Relaxed surfaces of AgScS2 (Pnma)

Miller indices refer to the conventional cell with roughly a = 13.0 Å, b = 3.9 Å, c = 6.5 Å. A slab's termination, or an adsorbate's site, needn't be the most stable one. Unless it was free, the lattice is the bulk crystal's, which may come from another functional.

A (100) slab (4 Ag, 8 S and 4 Sc atoms), relaxed in r2SCAN:
16
Lattice="3.8045 0 0 0 6.5706 0 0 0 27.1139" pbc="T T F"
S 2.853 4.406 7.43
Sc 0.951 3.507 8.772
Ag 2.853 6.28 8.881
S 2.853 1.933 9.759
S 0.951 4.596 10.985
Ag 0.951 0.471 11.1
Sc 2.853 3.231 12.147
S 0.951 1.859 13.18
S 2.853 5.144 13.934
Sc 0.951 6.516 14.967
Ag 2.853 3.756 16.013
S 2.853 1.31 16.128
S 0.951 5.218 17.355
Ag 0.951 2.994 18.233
Sc 2.853 0.222 18.342
S 0.951 1.121 19.684
